Relaxed surfaces of Nd2IZn2 (P63/mmc)

Miller indices refer to the conventional cell with roughly a = 4.3 Å, c = 16.1 Å. A slab's termination, or an adsorbate's site, needn't be the most stable one. Unless it was free, the lattice is the bulk crystal's, which may come from another functional.

A (0001) slab (4 I, 8 Nd and 8 Zn atoms, net moment 3.7 μB), relaxed in r2SCAN+rVV10:
20
Lattice="4.3341 0 0 0 7.5069 0 0 0 31.8734" pbc="T T F"
I 0 0.035 7.756
Nd 2.167 6.329 9.948
Nd 0 2.411 10.015
Zn 2.167 3.767 11.664
Zn 0 7.493 11.833
Zn 2.167 1.252 11.912
Zn 0 5.004 11.869
Nd 0 2.52 13.664
Nd 2.167 6.239 13.669
I 0 0 15.945
I 2.167 3.753 15.928
Nd 2.167 1.233 18.209
Nd 0 5.022 18.205
Zn 0 2.501 19.961
Zn 2.167 3.767 20.04
Zn 2.167 6.256 20.004
Zn 0 7.493 20.209
Nd 2.167 1.342 21.858
Nd 0 4.931 21.925
I 2.167 3.718 24.118

A (10-14) slab (8 I, 16 Nd and 16 Zn atoms, net moment 2 μB), relaxed in r2SCAN+rVV10:
40
Lattice="4.3341 0 0 0 22.2001 0 0 0 25.658" pbc="T T F"
Zn 0 1.489 8.021
Nd 2.167 3.476 8.325
I 0 6.114 8.432
I 0 17.121 8.576
Nd 0 20.513 8.562
Zn 2.167 0.493 8.741
Zn 2.167 11.781 8.78
Nd 0 13.782 9.128
Nd 2.167 8.624 9.362
Zn 0 10.851 9.669
Zn 2.167 20.953 10.606
Nd 0 1.047 10.933
Nd 2.167 17.898 11.059
Zn 0 9.035 11.437
I 2.167 14.634 11.43
I 2.167 3.538 11.47
Zn 0 20.122 11.548
Nd 2.167 11.317 11.811
Nd 0 5.98 11.918
Zn 2.167 8.229 12.366
Zn 0 18.402 13.292
Nd 2.167 20.652 13.74
Nd 0 15.314 13.847
Zn 2.167 6.51 14.11
I 0 0.893 14.188
I 0 11.997 14.228
Zn 2.167 17.596 14.221
Nd 0 8.734 14.599
Nd 2.167 3.384 14.725
Zn 0 5.678 15.052
Zn 2.167 15.78 15.989
Nd 0 18.007 16.296
Nd 2.167 12.849 16.53
Zn 0 3.939 16.917
Zn 0 14.85 16.878
Nd 2.167 6.118 17.096
I 2.167 9.511 17.082
I 2.167 20.517 17.226
Nd 0 0.955 17.333
Zn 2.167 2.942 17.637

A (10-12) slab (8 I, 16 Nd and 16 Zn atoms, net moment 3.7 μB), relaxed in r2SCAN+rVV10:
40
Lattice="4.3341 0 0 0 17.994 0 0 0 29.1648" pbc="T T F"
Zn 0 10.92 7.943
Nd 0 17.821 8.583
Zn 2.167 10.52 8.916
I 2.167 5.768 9.154
Nd 0 8.26 9.405
I 0 14.775 9.453
Zn 2.167 1.248 10.021
Nd 0 3.355 9.956
Nd 0 11.774 10.917
Zn 2.167 9.556 11.183
Zn 0 0.629 11.303
Nd 2.167 16.352 11.513
Zn 0 9.014 12.335
Nd 2.167 6.772 12.513
I 0 4.358 12.945
I 2.167 13.309 12.905
Nd 2.167 1.866 13.09
Zn 0 17.594 13.525
Nd 2.167 10.193 14.202
Zn 0 7.978 14.581
Zn 2.167 17.049 14.584
Nd 0 14.834 14.962
Zn 2.167 7.433 15.64
Nd 0 5.167 16.075
I 2.167 2.675 16.22
I 0 11.717 16.26
Nd 0 0.261 16.652
Zn 2.167 16.013 16.83
Nd 0 8.675 17.652
Zn 2.167 6.404 17.862
Zn 0 15.471 17.982
Nd 2.167 13.253 18.247
Zn 0 5.784 19.144
Nd 2.167 3.678 19.209
I 2.167 10.252 19.712
Nd 2.167 16.767 19.76
I 0 1.265 20.01
Zn 0 14.507 20.249
Nd 2.167 7.205 20.582
Zn 2.167 14.107 21.222

A (11-22) slab (10 I, 20 Nd and 20 Zn atoms, net moment 5.2 μB), relaxed in r2SCAN+rVV10:
50
Lattice="7.5069 0 0 0 16.9179 0 0 0 26.9374" pbc="T T F"
Nd 2.519 2.127 8.076
Zn 7.408 3.71 8.344
Zn 4.956 3.901 8.326
Nd 2.391 5.58 8.908
I 3.764 16.201 9.103
I 7.464 7.923 9.227
Nd 6.149 1.451 9.983
Nd 5.045 10.158 10.089
Zn 1.222 3.392 10.443
Zn 7.496 11.939 10.426
Zn 3.736 3.362 10.457
Zn 2.463 11.866 10.452
Nd 6.237 5.256 10.868
Nd 4.967 13.683 10.959
I 0.079 15.692 11.176
I 3.729 7.379 11.3
Nd 2.509 0.877 11.882
Nd 1.23 9.477 11.93
Zn 0.003 2.794 12.426
Zn 5.016 2.856 12.462
Zn 3.744 11.356 12.505
Zn 6.249 11.369 12.52
Nd 2.505 4.732 12.955
Nd 1.216 13.255 13.105
I 0 6.793 13.469
I 3.753 15.252 13.469
Nd 6.291 0.332 13.833
Nd 5.001 8.855 13.982
Zn 1.258 2.218 14.417
Zn 3.762 2.231 14.432
Zn 2.491 10.731 14.475
Zn 7.503 10.793 14.511
Nd 6.277 4.11 15.008
Nd 4.998 12.71 15.055
I 3.778 6.208 15.637
I 7.428 14.813 15.761
Nd 2.54 16.822 15.979
Nd 1.27 8.331 16.069
Zn 0.011 1.648 16.511
Zn 5.044 1.721 16.485
Zn 3.771 10.225 16.481
Zn 6.285 10.195 16.494
Nd 2.462 3.429 16.848
Nd 1.358 12.136 16.954
I 0.043 5.664 17.71
I 3.743 14.304 17.835
Nd 5.115 8.007 18.03
Zn 2.551 9.686 18.612
Zn 0.098 9.877 18.594
Nd 4.988 11.46 18.861

A (11-23) slab (12 I, 24 Nd and 24 Zn atoms, net moment 9.2 μB), relaxed in r2SCAN+rVV10 with the first 23 atoms held:
60
Lattice="7.5069 0 0 3.7534 17.5982 0 0 0 27.9566" pbc="T T F"
Nd 2.502 0.486 11.788
I 3.753 6.798 11.965
Nd 5.005 13.109 12.142
Zn 5.005 2.198 12.468
Zn 7.507 2.198 12.468
Nd 8.758 8.885 12.794
I 7.507 15.197 12.971
Nd 2.502 3.91 13.148
Zn 3.753 10.597 13.475
Zn 6.256 10.597 13.475
Nd 10.009 17.284 13.801
I 7.507 5.997 13.978
Nd 8.758 12.309 14.155
Zn 1.251 1.397 14.482
Zn 3.753 1.397 14.482
Nd 5.005 8.085 14.808
I 3.753 14.396 14.985
Nd 6.256 3.109 15.162
Zn 2.502 9.796 15.489
Zn 7.507 9.796 15.489
Nd 6.256 16.483 15.815
I 3.753 5.197 15.992
Nd 5.005 11.508 16.169
I 3.629 8.297 7.946
Nd 2.555 2.039 7.993
Zn 7.51 3.631 8.431
Zn 5.057 3.699 8.491
I 7.515 16.702 8.85
Nd 8.827 10.425 8.959
Nd 2.511 5.458 9.188
Zn 3.749 12.218 9.444
Zn 6.224 12.138 9.493
Nd 6.213 1.179 9.844
I 7.486 7.545 9.9
Nd 8.746 13.864 10.183
Zn 1.242 3.001 10.508
Zn 3.757 3.01 10.502
Nd 5 9.597 10.719
I 3.766 15.97 10.926
Nd 6.263 4.725 11.187
Zn 2.517 11.391 11.498
Zn 7.509 11.38 11.48
Zn 4.994 0.585 16.452
Zn 7.504 0.601 16.46
Nd 8.748 7.212 16.827
Nd 2.471 2.396 17.135
I 7.485 13.625 17.051
Zn 3.737 8.983 17.443
Zn 6.269 8.993 17.45
Nd 10.004 15.748 17.766
I 7.475 4.401 18.147
Nd 8.804 10.799 18.093
Zn 5.008 17.46 18.493
Zn 7.465 17.55 18.534
Nd 5.032 6.621 18.758
Nd 6.258 1.487 19.016
I 3.732 12.883 19.099
Zn 2.483 8.237 19.487
Zn 7.539 8.391 19.531
Nd 4.953 9.938 19.962

A (11-20) slab (10 I, 20 Nd and 20 Zn atoms, net moment 4 μB), relaxed in r2SCAN+rVV10:
50
Lattice="7.5069 0 0 0 16.3534 0 0 0 24.1882" pbc="T T F"
I 0 0 7.694
I 0 8.177 7.694
Zn 7.44 4.088 7.831
Zn 0.066 12.265 7.831
Zn 4.97 4.088 7.853
Zn 2.537 12.265 7.853
Nd 2.42 2.304 7.971
Nd 2.42 5.872 7.971
Nd 5.087 10.481 7.971
Nd 5.087 14.049 7.971
I 3.753 0 9.864
I 3.753 8.177 9.864
Nd 6.235 2.136 9.964
Zn 1.216 4.088 10.015
Zn 3.732 4.088 10.012
Nd 6.235 6.041 9.964
Nd 1.272 10.313 9.964
Zn 3.775 12.265 10.012
Zn 6.291 12.265 10.015
Nd 1.272 14.218 9.964
I 0 0 12.094
Nd 2.504 2.103 12.094
Zn 5.003 4.088 12.094
Zn 7.491 4.088 12.094
Nd 2.504 6.074 12.094
I 0 8.177 12.094
Nd 5.003 10.279 12.094
Zn 0.016 12.265 12.094
Zn 2.504 12.265 12.094
Nd 5.003 14.251 12.094
Nd 6.235 2.136 14.224
Zn 1.216 4.088 14.174
Zn 3.732 4.088 14.176
Nd 6.235 6.041 14.224
Nd 1.272 10.313 14.224
Zn 3.775 12.265 14.176
Zn 6.291 12.265 14.174
Nd 1.272 14.218 14.224
I 3.753 0 14.324
I 3.753 8.177 14.324
Nd 2.42 2.304 16.217
Nd 2.42 5.872 16.217
Nd 5.087 10.481 16.217
Nd 5.087 14.049 16.217
Zn 4.97 4.088 16.335
Zn 2.537 12.265 16.335
Zn 7.44 4.088 16.357
Zn 0.066 12.265 16.357
I 0 0 16.495
I 0 8.177 16.495

A (10-10) slab (6 I, 12 Nd and 12 Zn atoms, net moment 1.1 μB), relaxed in r2SCAN+rVV10:
30
Lattice="4.3341 0 0 0 16.3534 0 0 0 28.0314" pbc="T T F"
Zn 2.167 12.265 7.866
Nd 0 10.432 9.218
Nd 0 14.098 9.218
I 2.167 0.128 10.099
I 2.167 8.049 10.099
Zn 2.167 4.088 10.363
Zn 2.167 12.265 10.405
Nd 0 2.218 11.647
Nd 0 5.958 11.647
Zn 0 12.265 11.594
Nd 2.167 10.253 12.762
Nd 2.167 14.277 12.762
Zn 2.167 4.088 12.875
I 0 0 14.016
I 0 8.177 14.016
Zn 0 12.265 13.977
Zn 0 4.088 14.054
Zn 2.167 12.265 15.156
Nd 2.167 2.077 15.269
Nd 2.167 6.1 15.269
Zn 0 4.088 16.438
Nd 0 10.395 16.384
Nd 0 14.135 16.384
Zn 2.167 4.088 17.627
Zn 2.167 12.265 17.669
I 2.167 8.304 17.933
I 2.167 16.226 17.933
Nd 0 2.255 18.813
Nd 0 5.921 18.813
Zn 2.167 4.088 20.165

A (0001) slab (2 I, 4 Nd and 4 Zn atoms, net moment 1.7 μB), relaxed in r2SCAN+rVV10 with the first 4 atoms held:
10
Lattice="4.3341 0 0 -2.167 3.7534 0 0 0 29.627" pbc="T T F"
I 0 0 13.69
Nd 0 2.502 15.937
Zn 0 0 17.779
Zn 2.167 1.251 17.779
Nd 2.167 1.251 7.799
Zn 0 0 9.509
Zn 0 2.502 9.649
Nd 2.167 1.251 11.423
Nd 0 2.502 19.753
I 0 0 21.813

A (10-15) slab (10 I, 20 Nd and 20 Zn atoms, net moment 6.2 μB), relaxed in r2SCAN+rVV10 with the first 17 atoms held:
50
Lattice="4.3341 0 0 2.167 24.8925 0 0 0 27.2328" pbc="T T F"
Zn 2.167 16.259 11.459
I 4.334 21.775 12.075
Zn 4.334 2.398 12.692
Nd 2.167 24.194 12.947
Zn 2.167 14.373 13.103
Nd 2.167 4.551 13.258
I 2.167 7.914 13.308
Nd 2.167 11.276 13.358
Zn 2.167 1.455 13.514
Nd 4.334 16.526 13.669
Zn 4.334 13.429 13.925
I 2.167 18.945 14.541
Zn 4.334 24.461 15.158
Nd 4.334 21.364 15.413
Zn 4.334 11.543 15.569
Nd 4.334 1.722 15.724
I 4.334 5.084 15.774
Zn 4.334 8.317 7.896
Nd 4.334 5.194 8.106
I 2.167 13.549 8.252
Zn 2.167 20.127 8.356
Nd 2.167 10.214 8.481
Nd 2.167 16.923 8.53
Zn 2.167 7.266 8.684
Nd 4.334 22.056 8.911
Zn 4.334 19.066 8.951
I 2.167 24.62 9.389
Zn 2.167 5.117 10.132
Nd 2.167 2.06 10.528
Zn 4.334 17.153 10.612
Nd 4.334 7.396 10.842
Nd 4.334 14.063 10.804
I 4.334 10.762 10.889
Zn 4.334 4.299 11.07
Nd 2.167 19.383 11.199
Nd 4.334 8.401 15.775
Zn 2.167 23.554 16.006
Nd 2.167 13.744 16.183
Zn 2.167 10.603 16.358
I 4.334 16.182 17.115
Nd 2.167 18.702 17.722
Zn 2.167 21.698 17.702
Zn 2.167 8.66 17.96
Nd 4.334 23.852 18.09
Nd 2.167 5.694 18.186
I 2.167 2.314 18.312
Zn 4.334 20.647 18.265
Nd 4.334 10.862 18.547
Zn 4.334 7.651 18.75
I 2.167 13.139 19.454

A (10-15) slab (10 I, 20 Nd and 20 Zn atoms, net moment 3.8 μB), relaxed in r2SCAN+rVV10 with the first 19 atoms held:
50
Lattice="4.3341 0 0 2.167 24.8925 0 0 0 28.2602" pbc="T T F"
Zn 4.334 8.058 12.281
Nd 4.334 4.961 12.536
Zn 2.167 20.032 12.692
Nd 2.167 10.211 12.847
I 2.167 13.573 12.897
Nd 2.167 16.936 12.947
Zn 2.167 7.114 13.103
Nd 4.334 22.186 13.258
Zn 4.334 19.089 13.514
I 2.167 24.605 14.13
Zn 2.167 5.228 14.747
Nd 2.167 2.131 15.002
Zn 4.334 17.202 15.158
Nd 4.334 7.381 15.313
I 4.334 10.743 15.363
Nd 4.334 14.106 15.413
Zn 4.334 4.285 15.569
Nd 2.167 19.356 15.724
Zn 2.167 16.259 15.979
Zn 4.334 1.071 8.035
Nd 2.167 22.82 8.099
Nd 2.167 2.954 8.626
Zn 4.334 24.856 8.612
I 4.334 5.495 9.015
Zn 2.167 11.04 9.904
Nd 2.167 7.838 10.158
Zn 4.334 22.831 10.214
I 4.334 16.346 10.346
Nd 4.334 12.983 10.49
Nd 4.334 19.676 10.551
Zn 4.334 10.02 10.679
Nd 4.334 0.13 10.852
Zn 2.167 21.821 10.943
I 2.167 2.564 11.756
I 4.334 21.744 16.505
Zn 4.334 2.391 17.154
Nd 2.167 24.122 17.409
Zn 2.167 14.311 17.587
Nd 2.167 11.343 17.784
Nd 2.167 4.643 17.851
I 2.167 8.007 17.85
Zn 2.167 1.503 18.034
Nd 4.334 16.498 18.106
Zn 4.334 13.294 18.357
I 2.167 18.875 19.239
Nd 4.334 21.452 19.658
Zn 4.334 24.459 19.659
Nd 4.334 1.704 20.116
Zn 2.167 23.388 20.237
I 4.334 4.935 20.324

A (10-13) slab (8 I, 16 Nd and 16 Zn atoms, net moment 3.9 μB), relaxed in r2SCAN+rVV10 with the first 15 atoms held:
40
Lattice="4.3341 0 0 2.167 19.8551 0 0 0 27.3847" pbc="T T F"
Nd 4.334 7.166 11.353
Zn 2.167 9.392 11.367
Nd 4.334 16.738 11.868
Zn 2.167 18.965 11.882
I 4.334 13.469 12.655
Zn 2.167 7.973 13.428
Nd 4.334 10.2 13.442
Zn 2.167 17.546 13.943
Nd 4.334 19.773 13.957
I 4.334 2.477 14.201
Nd 2.167 5.037 14.444
Zn 4.334 7.264 14.458
Nd 2.167 14.61 14.959
Zn 4.334 16.836 14.973
I 2.167 11.341 15.746
I 4.334 6.731 7.829
Zn 4.334 2.103 7.975
Nd 2.167 4.121 8.056
Zn 4.334 11.477 8.211
Nd 2.167 9.274 8.352
Zn 2.167 1.203 8.77
Nd 2.167 18.871 8.896
I 2.167 15.615 9.499
Nd 2.167 12.351 10.328
Zn 4.334 10.115 10.378
Nd 4.334 2.093 10.911
Zn 4.334 19.662 10.857
I 2.167 4.641 11.175
Zn 4.334 5.916 16.474
Nd 2.167 8.179 16.622
Zn 4.334 15.368 17.018
Nd 2.167 17.615 16.982
I 2.167 0.359 17.437
Nd 4.334 2.991 17.508
Zn 2.167 5.159 17.472
Nd 4.334 12.539 17.929
Zn 2.167 14.569 18.012
I 4.334 9.35 18.95
Nd 4.334 6.045 19.466
Zn 2.167 3.933 19.726
